Relaxed structures from a DFT study of SiF2I2 adsorbed on Si-terminated IrSi(011) (axes b < a < c)

They can include metastable forms and reference structures, such as a clean host or a free molecule. Learned potentials proposed many of the starting structures, and made any amorphous part.

A slab (F2I2Ir48Si49), relaxed in rev-vdW-DF2 with the first 48 atoms held:
101
Lattice="13.176 0 0 -5.5698 11.9409 0 0 0 25" pbc="T T F"
Si 6.923 2.416 6
Si -0.296 2.818 6
Si 2.237 5.401 6
Si 8.194 5.803 6
Si -2.449 8.386 6
Si 3.507 8.788 6
Si 6.04 11.371 6
Si -1.179 11.774 6
Ir 0.398 0.6 6.788
Ir 4.62 2.107 6.788
Ir 8.888 3.585 6.788
Ir -0.066 5.092 6.788
Ir 4.201 6.571 6.788
Ir 8.423 8.078 6.788
Ir -0.485 9.556 6.788
Ir 3.737 11.063 6.788
Ir 6.696 0.194 7.05
Ir 10.963 1.672 7.05
Ir 2.009 3.179 7.05
Ir 6.277 4.657 7.05
Ir -2.677 6.164 7.05
Ir 1.59 7.643 7.05
Ir 5.812 9.15 7.05
Ir -3.096 10.628 7.05
Si 2.703 0.961 7.837
Si 8.66 1.364 7.837
Si 11.193 3.947 7.837
Si 3.973 4.349 7.837
Si 6.506 6.932 7.837
Si -0.713 7.334 7.837
Si 1.82 9.917 7.837
Si 7.777 10.319 7.837
Si 12.434 0.724 8.916
Si 5.215 1.126 8.916
Si 7.747 3.709 8.916
Si 0.528 4.111 8.916
Si 3.061 6.694 8.916
Si 9.018 7.096 8.916
Si -1.625 9.68 8.916
Si 4.331 10.082 8.916
Ir 10.131 0.415 9.704
Ir 1.222 1.894 9.704
Ir 5.444 3.401 9.704
Ir 9.712 4.879 9.704
Ir 0.758 6.386 9.704
Ir 5.025 7.864 9.704
Ir -3.929 9.371 9.704
Ir 0.339 10.849 9.704
Ir 7.525 1.505 9.913
Ir -1.374 2.98 9.912
Ir 2.839 4.49 9.912
Ir 7.114 5.963 9.912
Ir -1.847 7.474 9.914
Ir 2.427 8.949 9.913
Ir 6.64 10.46 9.91
Ir -2.256 11.936 9.907
Si 9.507 2.655 10.748
Si 7.317 8.243 10.746
Si -4.549 11.607 10.732
Si 3.515 2.275 10.751
Si -1.173 5.26 10.753
Si 4.821 5.639 10.75
Si 0.134 8.625 10.75
Si 2.629 11.231 10.75
Si 0.125 2.17 11.884
Si 6.153 2.521 11.885
Si 8.615 5.147 11.884
Si 1.466 5.505 11.884
Si 3.924 8.132 11.884
Si -3.217 8.484 11.885
Si -0.758 11.119 11.883
Si 5.261 11.472 11.88
Ir 6.862 0.309 12.603
Ir 10.995 1.869 12.594
Ir 2.179 3.295 12.601
Ir 6.31 4.858 12.601
Ir -2.51 6.277 12.607
Ir 1.621 7.843 12.601
Ir 5.977 9.258 12.59
Ir -3.067 10.826 12.578
Ir 4.215 1.366 12.817
Ir 8.391 2.904 12.815
Ir -0.471 4.352 12.822
Ir 3.702 5.89 12.814
Ir 8.018 7.337 12.812
Ir -0.985 8.875 12.817
Ir 3.328 10.323 12.814
Ir 7.499 11.853 12.786
Si 9.116 0.665 13.421
Si 1.878 1.069 13.398
Si 4.428 3.651 13.419
Si 10.369 4.061 13.421
Si -0.257 6.637 13.423
Si 5.68 7.052 13.422
Si 8.227 9.625 13.408
Si 0.993 10.036 13.422
F 5.797 11.52 16.146
I 0.652 1.778 16.5
I 8.468 9.643 16.71
Si 7.11 11.644 17.031
F 6.65 11.686 18.553

A slab (F2I2Ir48Si49), relaxed in rev-vdW-DF2 with the first 48 atoms held:
101
Lattice="13.176 0 0 -5.5698 11.9409 0 0 0 25" pbc="T T F"
Si 6.923 2.416 6
Si -0.296 2.818 6
Si 2.237 5.401 6
Si 8.194 5.803 6
Si -2.449 8.386 6
Si 3.507 8.788 6
Si 6.04 11.371 6
Si -1.179 11.774 6
Ir 0.398 0.6 6.788
Ir 4.62 2.107 6.788
Ir 8.888 3.585 6.788
Ir -0.066 5.092 6.788
Ir 4.201 6.571 6.788
Ir 8.423 8.078 6.788
Ir -0.485 9.556 6.788
Ir 3.737 11.063 6.788
Ir 6.696 0.194 7.05
Ir 10.963 1.672 7.05
Ir 2.009 3.179 7.05
Ir 6.277 4.657 7.05
Ir -2.677 6.164 7.05
Ir 1.59 7.643 7.05
Ir 5.812 9.15 7.05
Ir -3.096 10.628 7.05
Si 2.703 0.961 7.837
Si 8.66 1.364 7.837
Si 11.193 3.947 7.837
Si 3.973 4.349 7.837
Si 6.506 6.932 7.837
Si -0.713 7.334 7.837
Si 1.82 9.917 7.837
Si 7.777 10.319 7.837
Si 12.434 0.724 8.916
Si 5.215 1.126 8.916
Si 7.747 3.709 8.916
Si 0.528 4.111 8.916
Si 3.061 6.694 8.916
Si 9.018 7.096 8.916
Si -1.625 9.68 8.916
Si 4.331 10.082 8.916
Ir 10.131 0.415 9.704
Ir 1.222 1.894 9.704
Ir 5.444 3.401 9.704
Ir 9.712 4.879 9.704
Ir 0.758 6.386 9.704
Ir 5.025 7.864 9.704
Ir -3.929 9.371 9.704
Ir 0.339 10.849 9.704
Ir 7.525 1.505 9.911
Ir -1.377 2.977 9.903
Ir 2.841 4.493 9.908
Ir 7.114 5.964 9.913
Ir -1.844 7.472 9.916
Ir 2.429 8.951 9.915
Ir 6.641 10.457 9.91
Ir -2.263 11.935 9.915
Si 3.518 2.276 10.746
Si 9.505 2.659 10.742
Si 7.321 8.245 10.749
Si -1.162 5.248 10.777
Si 4.82 5.641 10.754
Si 0.134 8.626 10.752
Si 2.634 11.232 10.75
Si -4.569 11.616 10.776
Si 0.132 2.185 11.88
Si 6.162 2.536 11.881
Si 8.623 5.165 11.878
Si 1.473 5.522 11.883
Si 3.939 8.148 11.884
Si -3.206 8.498 11.877
Si -0.753 11.133 11.88
Si 5.29 11.488 11.877
Ir 6.873 0.321 12.6
Ir 11.001 1.897 12.581
Ir 2.197 3.312 12.59
Ir 6.319 4.873 12.605
Ir -2.498 6.291 12.618
Ir 1.633 7.859 12.607
Ir 5.993 9.28 12.606
Ir -3.058 10.842 12.611
Ir 4.229 1.381 12.817
Ir 8.395 2.917 12.813
Ir 3.711 5.906 12.824
Ir 8.024 7.346 12.817
Ir -0.976 8.893 12.819
Ir 3.346 10.338 12.818
Ir -0.454 4.369 12.872
Ir 7.515 11.891 12.874
Si 9.122 0.684 13.405
Si 1.911 1.097 13.409
Si 4.443 3.667 13.421
Si 10.362 4.084 13.415
Si -0.251 6.67 13.426
Si 5.691 7.065 13.427
Si 8.256 9.623 13.408
Si 1.006 10.052 13.418
I 0.298 3.443 16.043
I 6.294 11.66 16.009
F 10.336 2.591 16.671
Si 11.77 1.964 16.97
F 11.92 1.875 18.551

A slab (F2I2Ir48Si49), relaxed in rev-vdW-DF2 with the first 48 atoms held:
101
Lattice="13.176 0 0 -5.5698 11.9409 0 0 0 25" pbc="T T F"
Si 6.923 2.416 6
Si -0.296 2.818 6
Si 2.237 5.401 6
Si 8.194 5.803 6
Si -2.449 8.386 6
Si 3.507 8.788 6
Si 6.04 11.371 6
Si -1.179 11.774 6
Ir 0.398 0.6 6.788
Ir 4.62 2.107 6.788
Ir 8.888 3.585 6.788
Ir -0.066 5.092 6.788
Ir 4.201 6.571 6.788
Ir 8.423 8.078 6.788
Ir -0.485 9.556 6.788
Ir 3.737 11.063 6.788
Ir 6.696 0.194 7.05
Ir 10.963 1.672 7.05
Ir 2.009 3.179 7.05
Ir 6.277 4.657 7.05
Ir -2.677 6.164 7.05
Ir 1.59 7.643 7.05
Ir 5.812 9.15 7.05
Ir -3.096 10.628 7.05
Si 2.703 0.961 7.837
Si 8.66 1.364 7.837
Si 11.193 3.947 7.837
Si 3.973 4.349 7.837
Si 6.506 6.932 7.837
Si -0.713 7.334 7.837
Si 1.82 9.917 7.837
Si 7.777 10.319 7.837
Si 12.434 0.724 8.916
Si 5.215 1.126 8.916
Si 7.747 3.709 8.916
Si 0.528 4.111 8.916
Si 3.061 6.694 8.916
Si 9.018 7.096 8.916
Si -1.625 9.68 8.916
Si 4.331 10.082 8.916
Ir 10.131 0.415 9.704
Ir 1.222 1.894 9.704
Ir 5.444 3.401 9.704
Ir 9.712 4.879 9.704
Ir 0.758 6.386 9.704
Ir 5.025 7.864 9.704
Ir -3.929 9.371 9.704
Ir 0.339 10.849 9.704
Ir 7.527 1.504 9.913
Ir -1.375 2.978 9.913
Ir 2.832 4.48 9.898
Ir 7.106 5.962 9.915
Ir -1.846 7.477 9.91
Ir 2.428 8.951 9.915
Ir 6.645 10.464 9.912
Ir -2.259 11.932 9.913
Si 3.519 2.273 10.743
Si -1.165 5.26 10.743
Si 7.319 8.244 10.738
Si 0.137 8.626 10.749
Si 9.508 2.653 10.75
Si 4.785 5.643 10.795
Si 2.633 11.231 10.751
Si -4.549 11.609 10.753
Si 0.13 2.165 11.88
Si 6.162 2.52 11.878
Si 8.614 5.143 11.876
Si 1.499 5.512 11.872
Si 3.934 8.133 11.885
Si -3.205 8.504 11.878
Si -0.752 11.125 11.883
Si 5.277 11.481 11.882
Ir 6.871 0.312 12.603
Ir 11.002 1.876 12.603
Ir 2.19 3.302 12.584
Ir 6.312 4.861 12.604
Ir -2.504 6.278 12.585
Ir 1.625 7.847 12.604
Ir 5.994 9.266 12.586
Ir -3.054 10.837 12.612
Ir 4.217 1.369 12.812
Ir 8.395 2.907 12.817
Ir -0.459 4.354 12.803
Ir 8.039 7.337 12.798
Ir -0.978 8.882 12.815
Ir 3.339 10.323 12.814
Ir 7.514 11.869 12.82
Ir 3.727 5.921 12.937
Si 9.123 0.668 13.421
Si 1.886 1.089 13.426
Si 4.446 3.643 13.409
Si 10.378 4.069 13.416
Si -0.261 6.638 13.404
Si 5.739 7.066 13.426
Si 8.241 9.625 13.413
Si 1 10.046 13.424
I 2.621 6.4 15.713
F 4.597 3.897 16.715
I 6.521 6.598 16.774
Si 4.405 5.43 17.113
F 4.013 5.465 18.655

A slab (F2I2Ir48Si49), relaxed in rev-vdW-DF2 with the first 48 atoms held:
101
Lattice="13.176 0 0 -5.5698 11.9409 0 0 0 25" pbc="T T F"
Si 6.923 2.416 6
Si -0.296 2.818 6
Si 2.237 5.401 6
Si 8.194 5.803 6
Si -2.449 8.386 6
Si 3.507 8.788 6
Si 6.04 11.371 6
Si -1.179 11.774 6
Ir 0.398 0.6 6.788
Ir 4.62 2.107 6.788
Ir 8.888 3.585 6.788
Ir -0.066 5.092 6.788
Ir 4.201 6.571 6.788
Ir 8.423 8.078 6.788
Ir -0.485 9.556 6.788
Ir 3.737 11.063 6.788
Ir 6.696 0.194 7.05
Ir 10.963 1.672 7.05
Ir 2.009 3.179 7.05
Ir 6.277 4.657 7.05
Ir -2.677 6.164 7.05
Ir 1.59 7.643 7.05
Ir 5.812 9.15 7.05
Ir -3.096 10.628 7.05
Si 2.703 0.961 7.837
Si 8.66 1.364 7.837
Si 11.193 3.947 7.837
Si 3.973 4.349 7.837
Si 6.506 6.932 7.837
Si -0.713 7.334 7.837
Si 1.82 9.917 7.837
Si 7.777 10.319 7.837
Si 12.434 0.724 8.916
Si 5.215 1.126 8.916
Si 7.747 3.709 8.916
Si 0.528 4.111 8.916
Si 3.061 6.694 8.916
Si 9.018 7.096 8.916
Si -1.625 9.68 8.916
Si 4.331 10.082 8.916
Ir 10.131 0.415 9.704
Ir 1.222 1.894 9.704
Ir 5.444 3.401 9.704
Ir 9.712 4.879 9.704
Ir 0.758 6.386 9.704
Ir 5.025 7.864 9.704
Ir -3.929 9.371 9.704
Ir 0.339 10.849 9.704
Ir 7.529 1.501 9.917
Ir -1.374 2.981 9.915
Ir 2.838 4.487 9.91
Ir 7.11 5.965 9.915
Ir -1.848 7.476 9.911
Ir 2.426 8.948 9.903
Ir 6.644 10.463 9.908
Ir -2.259 11.935 9.913
Si 3.518 2.275 10.748
Si 7.322 8.246 10.745
Si 0.133 8.629 10.743
Si 9.507 2.655 10.752
Si -1.169 5.261 10.75
Si 4.803 5.646 10.777
Si 2.642 11.219 10.778
Si -4.553 11.611 10.754
Si 0.135 2.178 11.884
Si 6.168 2.528 11.876
Si 8.62 5.162 11.88
Si 1.487 5.519 11.877
Si 3.934 8.156 11.88
Si -3.211 8.507 11.881
Si -0.75 11.135 11.878
Si 5.277 11.493 11.883
Ir 6.875 0.321 12.618
Ir 11.006 1.889 12.607
Ir 2.19 3.31 12.605
Ir 6.315 4.872 12.612
Ir -2.501 6.291 12.6
Ir 1.628 7.867 12.582
Ir 6 9.283 12.588
Ir -3.054 10.844 12.605
Ir 4.221 1.376 12.816
Ir 8.397 2.923 12.819
Ir -0.458 4.368 12.818
Ir 8.033 7.352 12.818
Ir -0.978 8.888 12.813
Ir 7.514 11.877 12.824
Ir 3.712 5.92 12.876
Ir 3.349 10.34 12.874
Si 9.122 0.699 13.426
Si 1.888 1.095 13.426
Si 4.453 3.652 13.407
Si 10.379 4.082 13.418
Si -0.252 6.655 13.407
Si 5.715 7.068 13.409
Si 8.246 9.638 13.421
Si 0.99 10.054 13.414
I 2.516 5.674 15.997
I 4.105 9.405 16.032
F 0.976 8.537 16.668
Si 2.414 7.917 16.964
F 2.566 7.824 18.545

A slab (F2I2Ir48Si49), relaxed in rev-vdW-DF2 with the first 48 atoms held:
101
Lattice="13.176 0 0 -5.5698 11.9409 0 0 0 25" pbc="T T F"
Si 6.923 2.416 6
Si -0.296 2.818 6
Si 2.237 5.401 6
Si 8.194 5.803 6
Si -2.449 8.386 6
Si 3.507 8.788 6
Si 6.04 11.371 6
Si -1.179 11.774 6
Ir 0.398 0.6 6.788
Ir 4.62 2.107 6.788
Ir 8.888 3.585 6.788
Ir -0.066 5.092 6.788
Ir 4.201 6.571 6.788
Ir 8.423 8.078 6.788
Ir -0.485 9.556 6.788
Ir 3.737 11.063 6.788
Ir 6.696 0.194 7.05
Ir 10.963 1.672 7.05
Ir 2.009 3.179 7.05
Ir 6.277 4.657 7.05
Ir -2.677 6.164 7.05
Ir 1.59 7.643 7.05
Ir 5.812 9.15 7.05
Ir -3.096 10.628 7.05
Si 2.703 0.961 7.837
Si 8.66 1.364 7.837
Si 11.193 3.947 7.837
Si 3.973 4.349 7.837
Si 6.506 6.932 7.837
Si -0.713 7.334 7.837
Si 1.82 9.917 7.837
Si 7.777 10.319 7.837
Si 12.434 0.724 8.916
Si 5.215 1.126 8.916
Si 7.747 3.709 8.916
Si 0.528 4.111 8.916
Si 3.061 6.694 8.916
Si 9.018 7.096 8.916
Si -1.625 9.68 8.916
Si 4.331 10.082 8.916
Ir 10.131 0.415 9.704
Ir 1.222 1.894 9.704
Ir 5.444 3.401 9.704
Ir 9.712 4.879 9.704
Ir 0.758 6.386 9.704
Ir 5.025 7.864 9.704
Ir -3.929 9.371 9.704
Ir 0.339 10.849 9.704
Ir 7.527 1.507 9.911
Ir -1.375 2.98 9.915
Ir 2.841 4.494 9.912
Ir 7.114 5.962 9.912
Ir -1.846 7.475 9.913
Ir 2.428 8.949 9.913
Ir 6.635 10.45 9.898
Ir -2.267 11.933 9.915
Si 3.516 2.274 10.737
Si 9.51 2.655 10.749
Si 7.322 8.243 10.743
Si 2.638 11.23 10.743
Si -1.17 5.26 10.751
Si 4.824 5.639 10.753
Si 0.135 8.623 10.75
Si -4.588 11.613 10.794
Si 0.131 2.162 11.885
Si 6.168 2.533 11.878
Si 8.621 5.154 11.883
Si 1.473 5.51 11.882
Si 3.933 8.135 11.88
Si -3.211 8.49 11.878
Si -0.759 11.113 11.876
Si 5.301 11.482 11.873
Ir 6.869 0.307 12.585
Ir 10.998 1.877 12.604
Ir 2.191 3.295 12.586
Ir 6.318 4.865 12.612
Ir -2.502 6.282 12.602
Ir 1.629 7.846 12.603
Ir 5.992 9.272 12.584
Ir -3.061 10.831 12.603
Ir 4.235 1.366 12.798
Ir 8.395 2.911 12.815
Ir -0.465 4.353 12.814
Ir 3.711 5.898 12.819
Ir 8.02 7.339 12.812
Ir -0.978 8.877 12.817
Ir 3.344 10.324 12.804
Ir 7.529 11.891 12.936
Si 9.112 0.667 13.405
Si 1.935 1.095 13.425
Si 4.438 3.654 13.413
Si 10.372 4.075 13.424
Si -0.25 6.638 13.421
Si 5.688 7.059 13.426
Si 8.249 9.612 13.409
Si 1.005 10.039 13.416
I 11.996 0.43 15.715
F 8.411 9.875 16.715
I 2.72 0.64 16.771
Si -4.962 11.407 17.113
F 7.826 11.44 18.657
